Relaxed structures: Ag(111) on Li2CO3(001) (zabuyelite structure)

The metal film is strained to fit the substrate, and the learned potential PET-MAD placed it. DFT then relaxed the substrate's upper half and the film's two nearest planes, with the rest of the film rigid.

The substrate's slab alone (24 C, 48 Li and 72 O atoms), relaxed in r2SCAN+rVV10:
144
Lattice="4.8379 0 0 -0.7471 25.5554 0 0 0 29.7373" pbc="T T F"
Li 3.178 2.327 5.521
O 2.502 4.049 5.5
Li 0.635 6.586 5.521
O -0.042 8.308 5.5
Li 2.929 10.845 5.521
O 2.253 12.568 5.5
Li 0.386 15.104 5.521
O -0.291 16.827 5.5
Li 2.68 19.363 5.521
O 2.004 21.086 5.5
Li 0.137 23.623 5.521
O -0.54 25.345 5.5
C 0.791 0.899 5.733
O 0.15 2.003 5.687
C 3.085 5.158 5.733
O 2.445 6.263 5.687
C 0.542 9.418 5.733
O -0.099 10.522 5.687
C 2.836 13.677 5.733
O 2.196 14.781 5.687
C 0.293 17.936 5.733
O -0.348 19.04 5.687
C 2.587 22.195 5.733
O 1.947 23.3 5.687
O 2.057 0.909 6.04
O 4.351 5.168 6.04
O 1.808 9.427 6.04
O 4.103 13.687 6.04
O 1.559 17.946 6.04
O 3.853 22.205 6.04
Li 0.763 3.711 6.153
Li 3.058 7.97 6.153
Li 0.514 12.229 6.153
Li 2.809 16.488 6.153
Li 0.265 20.748 6.153
Li 2.56 25.007 6.153
Li 2.318 1.071 8.017
Li 4.613 5.33 8.017
Li 2.069 9.59 8.017
Li 4.364 13.849 8.017
Li 1.82 18.108 8.017
Li 4.115 22.367 8.017
O 1.047 3.892 8.146
O 3.341 8.151 8.146
O 0.797 12.41 8.146
O 3.092 16.669 8.146
O 0.548 20.928 8.146
O 2.843 25.188 8.146
O 2.955 2.788 8.451
C 2.296 3.88 8.468
O 0.411 7.048 8.451
C 4.591 8.139 8.468
O 2.706 11.307 8.451
C 2.047 12.398 8.468
O 0.162 15.566 8.451
C 4.342 16.657 8.468
O 2.457 19.825 8.451
C 1.798 20.916 8.468
O -0.087 24.085 8.451
C 4.093 25.176 8.468
O 0.584 0.723 8.811
O 2.879 4.982 8.811
O 0.335 9.242 8.811
O 2.63 13.501 8.811
O 0.086 17.76 8.811
O 2.381 22.019 8.811
Li 4.756 2.534 8.936
Li 2.212 6.793 8.936
Li 4.507 11.053 8.936
Li 1.963 15.312 8.936
Li 4.258 19.571 8.936
Li 1.714 23.83 8.936
Li 0.948 0.887 10.767
Li 3.238 5.147 10.768
Li 0.691 9.402 10.768
Li 2.987 13.658 10.768
Li 0.448 17.918 10.767
Li 2.745 22.181 10.766
O 0.275 2.695 10.892
O 2.565 6.954 10.895
O 0.021 11.211 10.899
O 2.319 15.469 10.899
O -0.221 19.728 10.896
O 2.073 23.989 10.893
C 0.857 3.797 11.237
C 3.147 8.056 11.243
C 0.604 12.313 11.246
C 2.903 16.571 11.243
C 0.364 20.831 11.239
C 2.658 25.092 11.236
O 2.745 0.627 11.262
O 0.198 4.888 11.261
O 2.488 9.147 11.264
O -0.054 13.404 11.267
O 2.245 17.662 11.266
O -0.296 21.922 11.262
O 2.108 3.785 11.556
O 4.398 8.044 11.565
O 1.855 12.301 11.568
O 4.154 16.559 11.563
O 1.615 20.819 11.555
O 3.909 25.08 11.551
Li 3.383 2.347 11.687
Li 0.836 6.605 11.696
Li 3.13 10.861 11.704
Li 0.59 15.119 11.7
Li 2.888 19.38 11.691
Li 0.344 23.641 11.686
Li -0.642 25.259 13.546
Li 2.394 3.965 13.55
Li -0.155 8.224 13.558
Li 2.139 12.481 13.562
Li -0.399 16.739 13.558
Li 1.901 20.999 13.55
O 3.651 2.51 13.662
O 1.101 6.768 13.67
O 3.392 11.023 13.679
O 0.852 15.281 13.677
O 3.152 19.541 13.669
O 0.611 23.803 13.663
O 0.718 1.411 14.012
C 0.077 2.516 13.975
O 3.007 5.67 14.028
C 2.366 6.776 13.988
C -0.181 11.032 13.997
C 2.115 15.289 13.993
O 0.214 18.443 14.039
C -0.422 19.549 13.982
O 2.514 22.705 14.021
C 1.875 23.81 13.973
O 0.457 9.926 14.053
O 2.752 14.183 14.054
Li 2.53 1.086 14.174
O 0.66 3.624 14.222
Li -0.019 5.349 14.202
O 2.948 7.883 14.236
Li 2.271 9.61 14.228
O 0.403 12.141 14.232
Li -0.272 13.867 14.215
O 2.701 16.398 14.219
Li 2.027 18.123 14.192
O 0.164 20.657 14.208
Li -0.512 22.381 14.178
O 2.461 24.918 14.206

The strained film alone (68 Ag atoms), relaxed in r2SCAN+rVV10:
68
Lattice="4.8379 0 0 -0.7471 25.5554 0 0 0 29.7373" pbc="T T F"
Ag 4.297 0.414 17.141
Ag 4.516 3.433 17.15
Ag 2.207 4.934 17.142
Ag 2.418 7.947 17.136
Ag 0.093 9.437 17.133
Ag 0.281 12.444 17.131
Ag 2.782 13.929 17.135
Ag 2.962 16.942 17.134
Ag 0.629 18.431 17.148
Ag 0.82 21.448 17.133
Ag 1.99 1.919 17.183
Ag -0.105 6.437 17.189
Ag 2.604 10.937 17.184
Ag 0.444 15.427 17.176
Ag 3.132 19.934 17.168
Ag 3.338 22.948 17.166
Ag 1.015 24.457 17.165
Ag 1.175 0.466 19.486
Ag 3.706 1.977 19.479
Ag 1.384 3.487 19.486
Ag 3.9 4.979 19.485
Ag 1.594 6.493 19.48
Ag 4.103 7.998 19.485
Ag 1.776 9.483 19.481
Ag 4.304 10.995 19.479
Ag 1.97 12.498 19.485
Ag -0.358 13.983 19.479
Ag 2.166 15.496 19.477
Ag -0.166 16.999 19.485
Ag 2.348 18.491 19.479
Ag 0.032 20.005 19.479
Ag 2.543 21.506 19.484
Ag 0.228 23.007 19.479
Ag 2.75 24.523 19.483
Ag 2.875 0.515 21.803
Ag 0.554 2.018 21.803
Ag 3.071 3.521 21.803
Ag 0.751 5.025 21.803
Ag 3.268 6.528 21.803
Ag 0.947 8.031 21.803
Ag 3.465 9.534 21.803
Ag 1.144 11.038 21.803
Ag 3.661 12.541 21.803
Ag 1.341 14.044 21.803
Ag 3.858 15.547 21.803
Ag 1.537 17.051 21.803
Ag 4.055 18.554 21.803
Ag 1.734 20.057 21.803
Ag -0.587 21.56 21.803
Ag 1.931 23.064 21.803
Ag -0.39 24.567 21.803
Ag 4.487 0.515 24.156
Ag 2.167 2.018 24.156
Ag 4.684 3.521 24.156
Ag 2.363 5.025 24.156
Ag 0.043 6.528 24.156
Ag 2.56 8.031 24.156
Ag 0.239 9.534 24.156
Ag 2.757 11.038 24.156
Ag 0.436 12.541 24.156
Ag 2.953 14.044 24.156
Ag 0.633 15.547 24.156
Ag 3.15 17.051 24.156
Ag 0.829 18.554 24.156
Ag 3.347 20.057 24.156
Ag 1.026 21.56 24.156
Ag 3.543 23.064 24.156
Ag 1.223 24.567 24.156

The substrate's slab alone (24 C, 48 Li and 72 O atoms), relaxed in r2SCAN+rVV10:
144
Lattice="4.8379 0 0 -0.7471 25.5554 0 0 0 29.7373" pbc="T T F"
Li 3.178 2.327 5.521
O 2.502 4.049 5.5
Li 0.635 6.586 5.521
O -0.042 8.308 5.5
Li 2.929 10.845 5.521
O 2.253 12.568 5.5
Li 0.386 15.104 5.521
O -0.291 16.827 5.5
Li 2.68 19.363 5.521
O 2.004 21.086 5.5
Li 0.137 23.623 5.521
O -0.54 25.345 5.5
C 0.791 0.899 5.733
O 0.15 2.003 5.687
C 3.085 5.158 5.733
O 2.445 6.263 5.687
C 0.542 9.418 5.733
O -0.099 10.522 5.687
C 2.836 13.677 5.733
O 2.196 14.781 5.687
C 0.293 17.936 5.733
O -0.348 19.04 5.687
C 2.587 22.195 5.733
O 1.947 23.3 5.687
O 2.057 0.909 6.04
O 4.351 5.168 6.04
O 1.808 9.427 6.04
O 4.103 13.687 6.04
O 1.559 17.946 6.04
O 3.853 22.205 6.04
Li 0.763 3.711 6.153
Li 3.058 7.97 6.153
Li 0.514 12.229 6.153
Li 2.809 16.488 6.153
Li 0.265 20.748 6.153
Li 2.56 25.007 6.153
Li 2.318 1.071 8.017
Li 4.613 5.33 8.017
Li 2.069 9.59 8.017
Li 4.364 13.849 8.017
Li 1.82 18.108 8.017
Li 4.115 22.367 8.017
O 1.047 3.892 8.146
O 3.341 8.151 8.146
O 0.797 12.41 8.146
O 3.092 16.669 8.146
O 0.548 20.928 8.146
O 2.843 25.188 8.146
O 2.955 2.788 8.451
C 2.296 3.88 8.468
O 0.411 7.048 8.451
C 4.591 8.139 8.468
O 2.706 11.307 8.451
C 2.047 12.398 8.468
O 0.162 15.566 8.451
C 4.342 16.657 8.468
O 2.457 19.825 8.451
C 1.798 20.916 8.468
O -0.087 24.085 8.451
C 4.093 25.176 8.468
O 0.584 0.723 8.811
O 2.879 4.982 8.811
O 0.335 9.242 8.811
O 2.63 13.501 8.811
O 0.086 17.76 8.811
O 2.381 22.019 8.811
Li 4.756 2.534 8.936
Li 2.212 6.793 8.936
Li 4.507 11.053 8.936
Li 1.963 15.312 8.936
Li 4.258 19.571 8.936
Li 1.714 23.83 8.936
Li 0.983 0.893 10.752
Li 3.278 5.152 10.752
Li 0.734 9.411 10.752
Li 3.029 13.671 10.752
Li 0.485 17.93 10.752
Li 2.78 22.189 10.752
O 0.317 2.704 10.878
O 2.611 6.963 10.878
O 0.068 11.223 10.878
O 2.362 15.482 10.878
O -0.181 19.741 10.878
O 2.113 24 10.878
O 2.785 0.639 11.237
C 0.9 3.807 11.22
O 0.241 4.898 11.237
C 3.194 8.066 11.22
O 2.536 9.158 11.237
C 0.65 12.325 11.22
O -0.008 13.417 11.237
C 2.945 16.584 11.22
O 2.287 17.676 11.237
C 0.401 20.843 11.22
O -0.257 21.935 11.237
C 2.696 25.103 11.22
O 2.149 3.794 11.544
O 4.444 8.053 11.544
O 1.9 12.313 11.544
O 4.195 16.572 11.544
O 1.651 20.831 11.544
O 3.946 25.09 11.544
Li 3.422 2.356 11.672
Li 0.879 6.615 11.672
Li 3.173 10.874 11.672
Li 0.63 15.133 11.672
Li 2.924 19.392 11.672
Li 0.381 23.652 11.672
Li 2.436 3.979 13.531
Li -0.108 8.238 13.531
Li 2.186 12.497 13.531
Li -0.357 16.756 13.531
Li 1.937 21.015 13.531
Li -0.606 25.275 13.531
O 3.689 2.522 13.643
O 1.145 6.782 13.643
O 3.44 11.041 13.643
O 0.896 15.3 13.643
O 3.191 19.559 13.643
O 0.647 23.819 13.643
O 0.757 1.427 13.995
C 0.116 2.532 13.953
O 3.052 5.686 13.995
C 2.41 6.791 13.953
O 0.508 9.946 13.995
C -0.133 11.05 13.953
O 2.803 14.205 13.995
C 2.161 15.309 13.953
O 0.259 18.464 13.995
C -0.382 19.569 13.953
O 2.554 22.723 13.995
C 1.912 23.828 13.953
Li 2.566 1.105 14.166
O 0.699 3.641 14.193
Li 0.023 5.364 14.166
O 2.993 7.9 14.193
Li 2.318 9.623 14.166
O 0.45 12.159 14.193
Li -0.226 13.883 14.166
O 2.744 16.418 14.193
Li 2.068 18.142 14.166
O 0.201 20.678 14.193
Li -0.475 22.401 14.166
O 2.495 24.937 14.193

The strained film alone (68 Ag atoms), relaxed in r2SCAN+rVV10:
68
Lattice="4.8379 0 0 -0.7471 25.5554 0 0 0 29.7373" pbc="T T F"
Ag 4.296 0.157 16.549
Ag 1.975 1.66 16.549
Ag 4.493 3.164 16.549
Ag 2.172 4.667 16.549
Ag -0.149 6.17 16.549
Ag 2.369 7.673 16.549
Ag 0.048 9.177 16.549
Ag 2.565 10.68 16.549
Ag 0.245 12.183 16.549
Ag 2.762 13.686 16.549
Ag 0.441 15.19 16.549
Ag 2.959 16.693 16.549
Ag 0.638 18.196 16.549
Ag 3.155 19.699 16.549
Ag 0.835 21.203 16.549
Ag 3.352 22.706 16.549
Ag 1.031 24.209 16.549
Ag 1.166 0.222 18.877
Ag 3.684 1.725 18.877
Ag 1.363 3.229 18.877
Ag 3.88 4.732 18.877
Ag 1.56 6.235 18.877
Ag 4.077 7.738 18.877
Ag 1.756 9.242 18.877
Ag 4.274 10.745 18.877
Ag 1.953 12.248 18.877
Ag -0.368 13.751 18.877
Ag 2.15 15.255 18.877
Ag -0.171 16.758 18.877
Ag 2.346 18.261 18.877
Ag 0.026 19.764 18.877
Ag 2.543 21.268 18.877
Ag 0.222 22.771 18.877
Ag 2.74 24.274 18.877
Ag 2.865 0.279 21.194
Ag 0.544 1.782 21.194
Ag 3.061 3.286 21.194
Ag 0.741 4.789 21.194
Ag 3.258 6.292 21.194
Ag 0.938 7.795 21.194
Ag 3.455 9.299 21.194
Ag 1.134 10.802 21.194
Ag 3.651 12.305 21.194
Ag 1.331 13.808 21.194
Ag 3.848 15.312 21.194
Ag 1.528 16.815 21.194
Ag 4.045 18.318 21.194
Ag 1.724 19.822 21.194
Ag -0.596 21.325 21.194
Ag 1.921 22.828 21.194
Ag -0.4 24.331 21.194
Ag 4.477 0.279 23.547
Ag 2.157 1.782 23.547
Ag 4.674 3.286 23.547
Ag 2.353 4.789 23.547
Ag 0.033 6.292 23.547
Ag 2.55 7.795 23.547
Ag 0.229 9.299 23.547
Ag 2.747 10.802 23.547
Ag 0.426 12.305 23.547
Ag 2.943 13.808 23.547
Ag 0.623 15.312 23.547
Ag 3.14 16.815 23.547
Ag 0.82 18.318 23.547
Ag 3.337 19.821 23.547
Ag 1.016 21.325 23.547
Ag 3.534 22.828 23.547
Ag 1.213 24.331 23.547
